Relaxed structures from a DFT study of Re on Al's site at the coherent twin boundary on (111) in Al (Fm-3m)

They can include metastable forms, forms that only their symmetry keeps from distorting, and reference structures, such as a clean host or a free molecule. Many lattices were held, and may come from another functional. Learned potentials proposed many of the starting structures, and made any amorphous part.

A periodic cell with the fault and a point defect at one site (191 Al and 1 Re atoms), relaxed in r2SCAN:
192
Lattice="8.4618 -4.8854 0 0 9.7708 0 0 0 36.9409" pbc="T T T"
Al 7.051 -0.86 2.24
Al 1.376 -0.795 2.193
Al 4.191 -0.791 2.24
Al 0 1.589 2.193
Al 5.681 1.651 2.24
Al 1.411 4.025 2.24
Al 4.27 4.095 2.24
Al 7.085 4.091 2.193
Al 2.781 6.536 2.24
Al 5.59 -3.228 2.259
Al 2.871 1.658 2.259
Al 0 6.455 2.259
Al 7.049 -4.069 4.51
Al 1.413 0.816 4.51
Al 0 8.139 4.51
Al 2.813 -1.624 4.559
Al 5.633 -1.624 4.556
Al 4.239 0.819 4.556
Al 7.051 0.805 4.556
Al 0 3.248 4.559
Al 2.829 3.262 4.556
Al 5.649 3.261 4.559
Al 1.41 5.69 4.556
Al 4.223 5.704 4.556
Al 0 0 6.825
Al 4.229 -2.442 6.855
Al 7.05 -2.447 6.852
Al 2.817 0.003 6.852
Al 5.641 0 6.863
Al 1.412 2.438 6.852
Al 4.233 2.444 6.855
Al 7.056 2.444 6.852
Al 0 4.883 6.855
Al 2.821 4.885 6.863
Al 5.644 4.889 6.852
Al 1.406 7.329 6.852
Al 5.642 -3.257 9.181
Al 1.41 -0.814 9.177
Al 4.23 -0.815 9.179
Al 7.052 -0.814 9.179
Al 0 1.628 9.177
Al 2.82 1.628 9.181
Al 5.641 1.629 9.179
Al 1.409 4.071 9.179
Al 4.232 4.07 9.179
Al 7.052 4.071 9.177
Al 0 6.515 9.181
Al 2.821 6.515 9.179
Al 4.231 -2.443 11.505
Al 7.051 -2.44 11.502
Al 0 0 11.508
Al 2.823 -0.001 11.502
Al 5.641 0 11.506
Al 1.411 2.445 11.502
Al 4.231 2.443 11.505
Al 7.05 2.441 11.502
Al 0 4.885 11.505
Al 2.821 4.885 11.506
Al 5.639 4.885 11.502
Al 1.412 7.326 11.502
Al 7.049 -4.07 13.809
Al 2.82 -1.628 13.809
Al 5.641 -1.629 13.808
Al 1.412 0.815 13.809
Al 4.23 0.815 13.808
Al 7.052 0.815 13.808
Al 0 3.257 13.809
Al 2.821 3.256 13.808
Al 5.641 3.257 13.809
Al 1.41 5.7 13.808
Al 4.232 5.7 13.808
Al 0 8.14 13.809
Al 5.64 -3.256 16.12
Al 1.41 -0.814 16.119
Al 4.23 -0.814 16.119
Al 7.052 -0.815 16.119
Al 0 1.628 16.119
Al 2.821 1.629 16.12
Al 5.642 1.629 16.119
Al 1.41 4.071 16.119
Al 4.231 4.071 16.119
Al 7.052 4.071 16.119
Al 0 6.513 16.12
Al 2.82 6.514 16.119
Al 4.231 -2.443 18.427
Al 7.052 -2.443 18.427
Al 0 0 18.427
Al 2.82 0 18.427
Al 5.641 0 18.427
Al 1.41 2.442 18.427
Al 4.231 2.443 18.427
Al 7.052 2.443 18.427
Al 0 4.885 18.427
Al 2.821 4.885 18.427
Al 5.642 4.885 18.427
Al 1.41 7.329 18.427
Al 7.052 -4.071 20.734
Al 2.821 -1.629 20.734
Al 5.642 -1.629 20.735
Al 1.41 0.814 20.734
Al 4.23 0.814 20.735
Al 7.052 0.815 20.735
Al 0 3.258 20.734
Al 2.82 3.257 20.735
Al 5.64 3.256 20.734
Al 1.41 5.7 20.735
Al 4.231 5.7 20.735
Al 0 8.143 20.734
Al 5.641 -3.257 23.045
Al 1.412 -0.815 23.045
Al 4.23 -0.815 23.046
Al 7.052 -0.815 23.046
Al 0 1.631 23.045
Al 2.82 1.628 23.045
Al 5.641 1.629 23.046
Al 1.41 4.071 23.046
Al 4.232 4.071 23.046
Al 7.049 4.07 23.045
Al 0 6.514 23.045
Al 2.821 6.515 23.046
Al 4.231 -2.443 25.349
Al 0 0 25.345
Al 5.641 0 25.348
Al 4.231 2.443 25.349
Al 0 4.886 25.349
Al 2.821 4.885 25.348
Al 7.05 -2.441 25.352
Al 2.823 0.001 25.352
Al 1.412 2.445 25.352
Al 7.051 2.44 25.352
Al 5.639 4.886 25.352
Al 1.411 7.326 25.352
Al 7.052 -4.071 27.677
Al 2.82 -1.628 27.673
Al 5.641 -1.629 27.674
Al 1.41 0.814 27.677
Al 4.23 0.815 27.674
Al 7.052 0.814 27.674
Al 0 3.256 27.673
Al 2.821 3.256 27.674
Al 5.642 3.257 27.673
Al 1.409 5.7 27.674
Al 4.232 5.7 27.674
Al 0 8.143 27.677
Al 4.233 -2.444 29.999
Al 7.056 -2.444 30.002
Al 0 0 30.029
Al 2.817 -0.003 30.002
Al 5.641 0 29.991
Al 1.406 2.442 30.002
Al 4.229 2.442 29.999
Al 7.05 2.447 30.002
Al 0 4.887 29.999
Al 2.821 4.885 29.991
Al 5.644 4.882 30.002
Al 1.412 7.332 30.002
Al 5.649 -3.261 32.295
Al 1.413 -0.816 32.344
Al 4.239 -0.819 32.298
Al 7.051 -0.805 32.298
Al 0 1.632 32.344
Al 2.813 1.624 32.295
Al 5.633 1.624 32.298
Al 1.41 4.081 32.298
Al 4.223 4.066 32.298
Al 7.049 4.069 32.344
Al 0 6.523 32.295
Al 2.829 6.509 32.298
Al 2.871 -1.658 34.594
Al 5.681 -1.651 34.614
Al 4.191 0.791 34.614
Al 7.051 0.86 34.614
Al 2.781 3.234 34.614
Al 5.59 3.228 34.594
Al 0 3.316 34.594
Al 1.411 5.746 34.614
Al 4.27 5.676 34.614
Al 7.085 -4.091 34.66
Al 1.376 0.795 34.66
Al 0 8.182 34.66
Al 7.086 -2.502 36.897
Al 4.231 -2.443 36.897
Re 0 0 36.897
Al 2.752 0 36.897
Al 5.641 0 36.897
Al 1.376 2.383 36.897
Al 4.231 2.443 36.897
Al 7.086 2.502 36.897
Al 0 4.885 36.897
Al 2.821 4.885 36.897
Al 5.71 4.885 36.897
Al 1.376 7.388 36.897
